Relaxed crystal structures

Sr3Al2O6 (P21), relaxed in HSE06:
{"group": "P2_1", "cell": {"a": 6.431, "b": 5.051, "c": 10.71, "beta": 96.53}, "sites": [["Al", "2a", 0.1508, 0.563, 0.029], ["Al", "2a", 0.6353, 0.537, 0.4673], ["O", "2a", 0.2607, 0.4923, 0.1839], ["O", "2a", 0.3564, 0.5216, 0.931], ["O", "2a", 0.8514, 0.5023, 0.5828], ["O", "2a", 0.7007, 0.4358, 0.3232], ["O", "2a", 0.0865, 0.9042, 0.0258], ["O", "2a", 0.5765, 0.8799, 0.4719], ["Sr", "2a", 0.4052, 0.0467, 0.2493], ["Sr", "2a", 0.3537, 0.0321, 0.8912], ["Sr", "2a", 0.9188, 0.004, 0.6136]]}

RuAs2 (Pnnm), relaxed in HSE06:
{"group": "Pnnm", "cell": {"a": 5.408, "b": 6.177, "c": 2.967}, "sites": [["Ru", "2a", 0, 0, 0], ["As", "4g", 0.1704, 0.3669, 0]]}

Ag2HgO2 (P43212), relaxed in HSEsol:
{"group": "P4_32_12", "cell": {"a": 6.191, "c": 8.294}, "sites": [["Ag", "8b", 0.0026, 0.2464, 0.1232], ["Hg", "4a", 0.7819, 0.7819, 0], ["O", "8b", 0.1318, 0.2532, 0.7326]]}
